Relaxed structures from a DFT study of Ru(CH3CH)Cp(CO)2 adsorbed on Ru(10-15)

They can include metastable forms and reference structures, such as a clean host or a free molecule. Learned potentials proposed many of the starting structures, and made any amorphous part.

A slab (C9H9O2Ru101), relaxed in rev-vdW-DF2 with the first 50 atoms held:
121
Lattice="14.2115 0 0 -6.4626 11.9131 0 0 0 25" pbc="T T F"
Ru 7.378 0.919 6
Ru 6.086 3.301 6
Ru 4.793 5.684 6
Ru 3.501 8.067 6
Ru 2.208 10.449 6
Ru 0.273 0.148 6.134
Ru -1.02 2.53 6.134
Ru -2.312 4.913 6.134
Ru -3.605 7.296 6.134
Ru -4.897 9.678 6.134
Ru 4.793 1.058 6.803
Ru 3.501 3.441 6.803
Ru 2.208 5.824 6.803
Ru 0.916 8.206 6.803
Ru -0.377 10.589 6.803
Ru 11.899 0.287 6.937
Ru 10.607 2.67 6.937
Ru 9.314 5.053 6.937
Ru 8.022 7.435 6.937
Ru 6.729 9.818 6.937
Ru 2.208 1.198 7.607
Ru 0.916 3.581 7.607
Ru -0.377 5.963 7.607
Ru -1.669 8.346 7.607
Ru -2.962 10.729 7.607
Ru 9.314 0.427 7.741
Ru 8.022 2.81 7.741
Ru 6.729 5.192 7.741
Ru 5.437 7.575 7.741
Ru 4.144 9.957 7.741
Ru -0.377 1.338 8.411
Ru -1.669 3.72 8.411
Ru -2.962 6.103 8.411
Ru -4.254 8.485 8.411
Ru -5.547 10.868 8.411
Ru 6.729 0.567 8.544
Ru 5.437 2.949 8.544
Ru 4.144 5.332 8.544
Ru 2.852 7.714 8.544
Ru 1.559 10.097 8.544
Ru 11.25 1.477 9.214
Ru 9.957 3.86 9.214
Ru 8.665 6.242 9.214
Ru 7.372 8.625 9.214
Ru 6.08 11.008 9.214
Ru 4.144 0.706 9.348
Ru 2.852 3.089 9.348
Ru 1.559 5.471 9.348
Ru 0.267 7.854 9.348
Ru -1.026 10.237 9.348
Ru 8.676 1.617 10.009
Ru 7.356 3.996 10.005
Ru 6.075 6.381 10.044
Ru 4.793 8.77 10.018
Ru 3.497 11.155 10.008
Ru 1.572 0.851 10.119
Ru 0.27 3.23 10.111
Ru -1.022 5.61 10.115
Ru -2.307 7.997 10.12
Ru -3.603 10.386 10.115
Ru 6.069 1.767 10.791
Ru 4.792 4.146 10.798
Ru 3.495 6.531 10.782
Ru 2.204 8.913 10.792
Ru 0.907 11.275 10.796
Ru 13.171 0.98 10.938
Ru 11.89 3.365 10.944
Ru 10.584 5.755 10.928
Ru 8.001 10.509 10.937
Ru 9.296 8.121 10.952
Ru 3.476 1.887 11.643
Ru 2.163 4.24 11.604
Ru 0.871 6.649 11.629
Ru 10.596 1.112 11.721
Ru 9.317 3.505 11.68
Ru 7.991 5.898 11.723
Ru 6.713 8.274 11.726
Ru -0.41 9.042 11.655
Ru 5.408 10.647 11.748
Ru -1.696 11.425 11.651
Ru 0.863 2.015 12.336
Ru -0.39 4.401 12.334
Ru -1.69 6.777 12.345
Ru -2.99 9.193 12.332
Ru -4.304 11.542 12.338
Ru 7.973 1.236 12.499
Ru 4.09 8.425 12.464
Ru 2.801 10.777 12.47
Ru 6.742 3.605 12.594
Ru 5.365 6.046 12.595
Ru 12.599 2.19 13.099
Ru 11.334 4.556 13.142
Ru 10.026 7.023 13.146
Ru 8.709 9.366 13.096
Ru 7.407 11.723 13.089
Ru 5.445 1.39 13.244
Ru 2.773 6.199 13.232
Ru 1.562 8.597 13.215
Ru 0.3 10.94 13.236
Ru 4.091 3.8 13.251
Ru 8.831 4.549 13.996
H 8.651 1.96 14.074
C 7.808 2.768 14.243
C 8.889 6.506 14.681
C 5.032 6.822 14.822
C 10.473 3.792 14.866
C 5.59 5.516 14.889
H 5.619 7.734 14.937
H 6.644 5.338 15.075
C 3.599 6.719 15.146
C 4.54 4.544 15.207
C 3.302 5.314 15.307
H 6.388 1.722 15.563
C 7.226 2.455 15.615
H 3.05 7.525 15.635
O 8.377 6.823 15.711
O 10.824 3.123 15.781
H 4.723 3.67 15.835
H 2.39 4.925 15.759
H 6.843 3.352 16.121
H 7.995 2.002 16.264

A slab (C9H9O2Ru101), relaxed in rev-vdW-DF2 with the first 50 atoms held:
121
Lattice="14.2115 0 0 -6.4626 11.9131 0 0 0 25" pbc="T T F"
Ru 7.378 0.919 6
Ru 6.086 3.301 6
Ru 4.793 5.684 6
Ru 3.501 8.067 6
Ru 2.208 10.449 6
Ru 0.273 0.148 6.134
Ru -1.02 2.53 6.134
Ru -2.312 4.913 6.134
Ru -3.605 7.296 6.134
Ru -4.897 9.678 6.134
Ru 4.793 1.058 6.803
Ru 3.501 3.441 6.803
Ru 2.208 5.824 6.803
Ru 0.916 8.206 6.803
Ru -0.377 10.589 6.803
Ru 11.899 0.287 6.937
Ru 10.607 2.67 6.937
Ru 9.314 5.053 6.937
Ru 8.022 7.435 6.937
Ru 6.729 9.818 6.937
Ru 2.208 1.198 7.607
Ru 0.916 3.581 7.607
Ru -0.377 5.963 7.607
Ru -1.669 8.346 7.607
Ru -2.962 10.729 7.607
Ru 9.314 0.427 7.741
Ru 8.022 2.81 7.741
Ru 6.729 5.192 7.741
Ru 5.437 7.575 7.741
Ru 4.144 9.957 7.741
Ru -0.377 1.338 8.411
Ru -1.669 3.72 8.411
Ru -2.962 6.103 8.411
Ru -4.254 8.485 8.411
Ru -5.547 10.868 8.411
Ru 6.729 0.567 8.544
Ru 5.437 2.949 8.544
Ru 4.144 5.332 8.544
Ru 2.852 7.714 8.544
Ru 1.559 10.097 8.544
Ru 11.25 1.477 9.214
Ru 9.957 3.86 9.214
Ru 8.665 6.242 9.214
Ru 7.372 8.625 9.214
Ru 6.08 11.008 9.214
Ru 4.144 0.706 9.348
Ru 2.852 3.089 9.348
Ru 1.559 5.471 9.348
Ru 0.267 7.854 9.348
Ru -1.026 10.237 9.348
Ru 8.672 1.616 10.023
Ru 7.382 4.008 10.026
Ru 6.086 6.391 10.014
Ru 4.795 8.776 10.011
Ru 3.506 11.151 10.015
Ru 1.562 0.837 10.111
Ru 0.275 3.227 10.118
Ru -1.018 5.613 10.12
Ru -2.307 7.992 10.119
Ru -3.601 10.37 10.109
Ru 6.079 1.764 10.799
Ru 4.777 4.142 10.805
Ru 3.488 6.526 10.79
Ru 2.198 8.912 10.797
Ru 0.896 11.278 10.808
Ru 13.188 0.992 10.926
Ru 11.878 3.361 10.927
Ru 10.585 5.74 10.931
Ru 9.296 8.127 10.941
Ru 8.001 10.497 10.924
Ru 3.456 1.906 11.604
Ru 2.162 4.269 11.642
Ru 0.886 6.649 11.648
Ru -0.405 9.023 11.641
Ru -1.691 11.449 11.604
Ru 9.283 3.495 11.743
Ru 7.992 5.88 11.746
Ru 10.58 1.113 11.757
Ru 6.707 8.265 11.755
Ru 5.429 10.647 11.757
Ru -0.432 4.412 12.328
Ru -1.708 6.769 12.334
Ru -3.001 9.126 12.348
Ru 0.926 2.022 12.447
Ru -4.267 11.499 12.384
Ru 8.006 1.209 12.469
Ru 6.698 3.672 12.491
Ru 5.38 6.062 12.458
Ru 4.087 8.402 12.475
Ru 2.774 10.784 12.485
Ru 12.539 2.228 13.093
Ru 11.281 4.581 13.077
Ru 9.988 6.946 13.085
Ru 8.688 9.321 13.086
Ru 7.377 11.705 13.093
Ru 2.877 6.226 13.22
Ru 1.607 8.568 13.227
Ru 5.449 1.43 13.276
Ru 4.096 3.823 13.272
Ru 0.282 10.914 13.274
C -2.322 11.6 13.635
Ru 2.941 1.262 14.328
O -1.781 10.638 14.304
C 0.681 1.53 14.42
H 0.305 0.48 14.749
H 6.938 3.886 14.802
C 5.969 3.368 14.921
C 5.868 1.98 15.328
H 0.526 3.495 15.342
C 4.746 4.068 15.283
H -0.999 2.579 15.398
C 0.113 2.484 15.464
H 4.727 5.12 15.571
C 2.383 0.16 15.713
H 6.731 1.414 15.681
C 3.825 3.068 15.804
C 4.521 1.805 15.892
H 2.939 3.323 16.383
H 0.316 2.125 16.49
O -4.407 11.365 16.574
H 4.361 1.087 16.695

A slab (C9H9O2Ru101), relaxed in rev-vdW-DF2 with the first 50 atoms held:
121
Lattice="14.2115 0 0 -6.4626 11.9131 0 0 0 25" pbc="T T F"
Ru 7.378 0.919 6
Ru 6.086 3.301 6
Ru 4.793 5.684 6
Ru 3.501 8.067 6
Ru 2.208 10.449 6
Ru 0.273 0.148 6.134
Ru -1.02 2.53 6.134
Ru -2.312 4.913 6.134
Ru -3.605 7.296 6.134
Ru -4.897 9.678 6.134
Ru 4.793 1.058 6.803
Ru 3.501 3.441 6.803
Ru 2.208 5.824 6.803
Ru 0.916 8.206 6.803
Ru -0.377 10.589 6.803
Ru 11.899 0.287 6.937
Ru 10.607 2.67 6.937
Ru 9.314 5.053 6.937
Ru 8.022 7.435 6.937
Ru 6.729 9.818 6.937
Ru 2.208 1.198 7.607
Ru 0.916 3.581 7.607
Ru -0.377 5.963 7.607
Ru -1.669 8.346 7.607
Ru -2.962 10.729 7.607
Ru 9.314 0.427 7.741
Ru 8.022 2.81 7.741
Ru 6.729 5.192 7.741
Ru 5.437 7.575 7.741
Ru 4.144 9.957 7.741
Ru -0.377 1.338 8.411
Ru -1.669 3.72 8.411
Ru -2.962 6.103 8.411
Ru -4.254 8.485 8.411
Ru -5.547 10.868 8.411
Ru 6.729 0.567 8.544
Ru 5.437 2.949 8.544
Ru 4.144 5.332 8.544
Ru 2.852 7.714 8.544
Ru 1.559 10.097 8.544
Ru 11.25 1.477 9.214
Ru 9.957 3.86 9.214
Ru 8.665 6.242 9.214
Ru 7.372 8.625 9.214
Ru 6.08 11.008 9.214
Ru 4.144 0.706 9.348
Ru 2.852 3.089 9.348
Ru 1.559 5.471 9.348
Ru 0.267 7.854 9.348
Ru -1.026 10.237 9.348
Ru 8.672 1.621 10.021
Ru 7.381 4.004 10.017
Ru 6.088 6.383 10.015
Ru 4.8 8.771 10.013
Ru 3.492 11.149 10.026
Ru 1.563 0.854 10.12
Ru 0.279 3.234 10.123
Ru -1.012 5.61 10.127
Ru -2.316 7.996 10.12
Ru -3.603 10.375 10.123
Ru 6.084 1.754 10.8
Ru 4.786 4.137 10.798
Ru 3.494 6.53 10.798
Ru 2.198 8.898 10.757
Ru 0.901 11.278 10.784
Ru 13.154 0.982 10.937
Ru 11.886 3.346 10.927
Ru 10.582 5.73 10.941
Ru 9.288 8.13 10.917
Ru 7.993 10.512 10.958
Ru 0.893 6.668 11.649
Ru -0.377 9.045 11.635
Ru -1.709 11.424 11.633
Ru 10.583 1.118 11.734
Ru 3.471 1.886 11.65
Ru 9.289 3.494 11.745
Ru 2.176 4.277 11.653
Ru 8.018 5.891 11.735
Ru 6.699 8.249 11.727
Ru 5.392 10.646 11.731
Ru 0.878 2.037 12.341
Ru -0.41 4.39 12.329
Ru -4.287 11.551 12.327
Ru -1.704 6.774 12.355
Ru -3.021 9.175 12.354
Ru 7.965 1.231 12.484
Ru 6.674 3.612 12.481
Ru 5.376 6 12.478
Ru 4.116 8.38 12.473
Ru 2.777 10.729 12.497
Ru 12.587 2.224 13.089
Ru 11.288 4.563 13.124
Ru 9.997 6.973 13.143
Ru 8.69 9.415 13.132
Ru 7.441 11.714 13.134
Ru 5.481 1.438 13.236
Ru 4.185 3.813 13.232
Ru 2.909 6.201 13.236
Ru 1.573 8.557 13.34
Ru 0.225 10.93 13.3
Ru -0.864 8.595 14.15
C 7.525 10.183 14.59
C -1.163 10.459 14.793
C -3.056 5.928 14.933
H 11.105 4.83 15.191
C 0.883 8.093 15.218
C -1.822 6.655 15.303
C 10.034 6.793 15.313
H 0.871 7.013 15.449
H -0.913 6.106 15.541
H 9.01 6.458 15.501
O -1.789 11.081 15.588
O 7.074 10.034 15.67
C -3.635 8.02 15.777
C -2.205 7.912 15.87
H 1.521 9.974 16.127
H -4.22 8.859 16.153
C 1.421 8.907 16.371
H -1.632 8.482 16.602
H 2.409 8.532 16.69
H 0.751 8.827 17.25

A slab (C9H9O2Ru101), relaxed in rev-vdW-DF2 with the first 50 atoms held:
121
Lattice="14.2115 0 0 -6.4626 11.9131 0 0 0 25" pbc="T T F"
Ru 7.378 0.919 6
Ru 6.086 3.301 6
Ru 4.793 5.684 6
Ru 3.501 8.067 6
Ru 2.208 10.449 6
Ru 0.273 0.148 6.134
Ru -1.02 2.53 6.134
Ru -2.312 4.913 6.134
Ru -3.605 7.296 6.134
Ru -4.897 9.678 6.134
Ru 4.793 1.058 6.803
Ru 3.501 3.441 6.803
Ru 2.208 5.824 6.803
Ru 0.916 8.206 6.803
Ru -0.377 10.589 6.803
Ru 11.899 0.287 6.937
Ru 10.607 2.67 6.937
Ru 9.314 5.053 6.937
Ru 8.022 7.435 6.937
Ru 6.729 9.818 6.937
Ru 2.208 1.198 7.607
Ru 0.916 3.581 7.607
Ru -0.377 5.963 7.607
Ru -1.669 8.346 7.607
Ru -2.962 10.729 7.607
Ru 9.314 0.427 7.741
Ru 8.022 2.81 7.741
Ru 6.729 5.192 7.741
Ru 5.437 7.575 7.741
Ru 4.144 9.957 7.741
Ru -0.377 1.338 8.411
Ru -1.669 3.72 8.411
Ru -2.962 6.103 8.411
Ru -4.254 8.485 8.411
Ru -5.547 10.868 8.411
Ru 6.729 0.567 8.544
Ru 5.437 2.949 8.544
Ru 4.144 5.332 8.544
Ru 2.852 7.714 8.544
Ru 1.559 10.097 8.544
Ru 11.25 1.477 9.214
Ru 9.957 3.86 9.214
Ru 8.665 6.242 9.214
Ru 7.372 8.625 9.214
Ru 6.08 11.008 9.214
Ru 4.144 0.706 9.348
Ru 2.852 3.089 9.348
Ru 1.559 5.471 9.348
Ru 0.267 7.854 9.348
Ru -1.026 10.237 9.348
Ru 8.668 1.623 10.019
Ru 7.383 4.01 10.007
Ru 6.085 6.38 10.004
Ru 4.787 8.762 10.012
Ru 3.509 11.148 10.014
Ru 1.551 0.844 10.113
Ru 0.273 3.235 10.127
Ru -1.027 5.612 10.124
Ru -2.323 7.987 10.126
Ru -3.605 10.377 10.146
Ru 6.062 1.754 10.8
Ru 4.792 4.134 10.794
Ru 3.49 6.524 10.792
Ru 2.199 8.903 10.783
Ru 0.912 11.276 10.807
Ru 13.171 0.975 10.929
Ru 11.875 3.358 10.92
Ru 10.606 5.743 10.928
Ru 9.301 8.116 10.909
Ru 7.991 10.524 10.913
Ru 2.177 4.262 11.646
Ru 0.88 6.65 11.633
Ru -0.404 9.028 11.611
Ru -1.675 11.435 11.594
Ru 10.574 1.107 11.743
Ru 3.45 1.863 11.656
Ru 5.415 10.642 11.743
Ru 9.291 3.494 11.753
Ru 8.002 5.88 11.773
Ru 6.678 8.249 11.756
Ru 0.851 2.013 12.338
Ru -0.422 4.382 12.329
Ru -2.988 9.206 12.406
Ru -4.285 11.547 12.412
Ru 8.001 1.25 12.461
Ru 6.689 3.645 12.47
Ru 5.373 6.001 12.477
Ru -1.692 6.808 12.453
Ru 4.061 8.39 12.488
Ru 2.852 10.783 12.465
Ru 8.53 9.258 13.047
Ru 12.571 2.2 13.078
Ru 11.247 4.522 13.077
Ru 9.931 6.878 13.069
Ru 7.363 11.766 13.085
Ru 4.196 3.796 13.223
Ru 2.897 6.183 13.223
Ru 5.479 1.492 13.302
Ru 1.559 8.541 13.285
Ru 0.309 10.925 13.288
C -3.948 10.211 14.152
Ru -2.175 11.105 14.267
C -0.834 6.893 14.565
C -1.878 7.869 14.608
H 0.719 11.688 14.793
C 6.048 0.321 14.854
H -0.987 5.855 14.875
C 0.45 7.556 14.869
O -4.804 9.709 14.934
H -2.878 7.598 14.982
C 0.188 8.973 15.07
C -1.307 9.19 15.054
H 1.18 7.014 15.481
H 0.779 9.533 15.8
C -2.869 11.739 15.899
H -1.644 9.367 16.09
C 6.287 0.955 16.217
H 7.241 1.507 16.221
H 5.485 1.659 16.477
O 3.121 0.228 16.876
H 6.335 0.187 17.01
